Relaxed crystal structures

TiV (Pm-3m), relaxed in r2SCAN:
{"group": "Pm-3m", "cell": {"a": 3.19}, "sites": [["Ti", "1a", 0, 0, 0], ["V", "1b", 0.5, 0.5, 0.5]]}

TaV2Al (Fm-3m), relaxed in r2SCAN:
{"group": "Fm-3m", "cell": {"a": 6.276}, "sites": [["Al", "4a", 0, 0, 0], ["Ta", "4b", 0.5, 0.5, 0.5], ["V", "8c", 0.25, 0.25, 0.25]]}

V3B (Cmcm), relaxed in r2SCAN:
{"group": "Cmcm", "cell": {"a": 3.003, "b": 20.08, "c": 2.961}, "sites": [["V", "4c", 0, 0.0604, 0.25], ["V", "4c", 0, 0.3601, 0.25], ["V", "4c", 0, 0.2125, 0.25], ["B", "4c", 0, 0.4755, 0.25]]}

V3WB2 (Amm2), relaxed in r2SCAN:
{"group": "Amm2", "cell": {"a": 2.992, "b": 3.05, "c": 14.311}, "sites": [["V", "2a", 0, 0, 0.0837], ["V", "2b", 0.5, 0, 0.6945], ["W", "2a", 0, 0, 0.2995], ["V", "2b", 0.5, 0, 0.9149], ["B", "2a", 0, 0, 0.4656], ["B", "2b", 0.5, 0, 0.5338]]}

TaV2WB2 (Amm2), relaxed in r2SCAN:
{"group": "Amm2", "cell": {"a": 3.059, "b": 3.149, "c": 14.543}, "sites": [["Ta", "2a", 0, 0, 0.0925], ["V", "2b", 0.5, 0, 0.7071], ["W", "2a", 0, 0, 0.3069], ["V", "2b", 0.5, 0, 0.9194], ["B", "2a", 0, 0, 0.4679], ["B", "2b", 0.5, 0, 0.536]]}

V3CrB2 (Amm2), relaxed in r2SCAN:
{"group": "Amm2", "cell": {"a": 2.943, "b": 2.995, "c": 13.89}, "sites": [["V", "2a", 0, 0, 0.087], ["V", "2b", 0.5, 0, 0.7032], ["Cr", "2a", 0, 0, 0.3017], ["V", "2b", 0.5, 0, 0.9123], ["B", "2a", 0, 0, 0.4653], ["B", "2b", 0.5, 0, 0.5358]]}

TiV4WB2 (Amm2), relaxed in r2SCAN:
{"group": "Amm2", "cell": {"a": 3.001, "b": 3.053, "c": 20.859}, "sites": [["V", "2a", 0, 0, 0.0576], ["Ti", "2b", 0.5, 0, 0.6417], ["V", "2a", 0, 0, 0.2211], ["W", "2b", 0.5, 0, 0.7944], ["V", "2a", 0, 0, 0.367], ["V", "2b", 0.5, 0, 0.9437], ["B", "2a", 0, 0, 0.4778], ["B", "2b", 0.5, 0, 0.5252]]}

V3CoB4 (Pmm2), relaxed in r2SCAN:
{"group": "Pmm2", "cell": {"a": 2.945, "b": 3.039, "c": 7.8}, "sites": [["Co", "1a", 0, 0, 0.144], ["V", "1d", 0.5, 0.5, 0.3533], ["V", "1b", 0, 0.5, 0.6486], ["V", "1c", 0.5, 0, 0.8609], ["B", "1a", 0, 0, 0.4319], ["B", "1c", 0.5, 0, 0.5638], ["B", "1b", 0, 0.5, 0.9463], ["B", "1d", 0.5, 0.5, 0.0723]]}

V5CuB6 (Amm2), relaxed in r2SCAN:
{"group": "Amm2", "cell": {"a": 2.961, "b": 3.043, "c": 23.747}, "sites": [["Cu", "2a", 0, 0, 0], ["V", "2b", 0.5, 0, 0.5625], ["V", "2a", 0, 0, 0.6609], ["V", "2b", 0.5, 0, 0.2305], ["V", "2a", 0, 0, 0.3338], ["V", "2b", 0.5, 0, 0.4369], ["B", "2a", 0, 0, 0.0911], ["B", "2b", 0.5, 0, 0.1325], ["B", "2a", 0, 0, 0.7581], ["B", "2b", 0.5, 0, 0.7975], ["B", "2b", 0.5, 0, 0.8706], ["B", "2a", 0, 0, 0.909]]}

V5CuB6 (Pmmn), relaxed in r2SCAN:
{"group": "Pmmn", "origin": 2, "cell": {"a": 2.963, "b": 3.036, "c": 23.723}, "sites": [["Cu", "2a", 0.25, 0.25, 0.0256], ["V", "2a", 0.25, 0.25, 0.9093], ["V", "2b", 0.25, 0.75, 0.1931], ["V", "2a", 0.25, 0.25, 0.7032], ["V", "2a", 0.25, 0.25, 0.366], ["V", "2b", 0.25, 0.75, 0.5345], ["B", "2a", 0.25, 0.25, 0.1178], ["B", "2b", 0.25, 0.75, 0.8438], ["B", "2b", 0.25, 0.75, 0.7706], ["B", "2a", 0.25, 0.25, 0.2688], ["B", "2a", 0.25, 0.25, 0.6054], ["B", "2b", 0.25, 0.75, 0.437]]}

V5CuB6 (Amm2), relaxed in r2SCAN:
{"group": "Amm2", "cell": {"a": 8.843, "b": 3.06, "c": 7.942}, "sites": [["Cu", "2a", 0, 0, 0.147], ["V", "4c", 0.3302, 0, 0.144], ["V", "2b", 0.5, 0, 0.8513], ["V", "4c", 0.166, 0, 0.8559], ["B", "2a", 0, 0, 0.4325], ["B", "4c", 0.3341, 0, 0.4331], ["B", "2b", 0.5, 0, 0.5607], ["B", "4c", 0.169, 0, 0.5583]]}
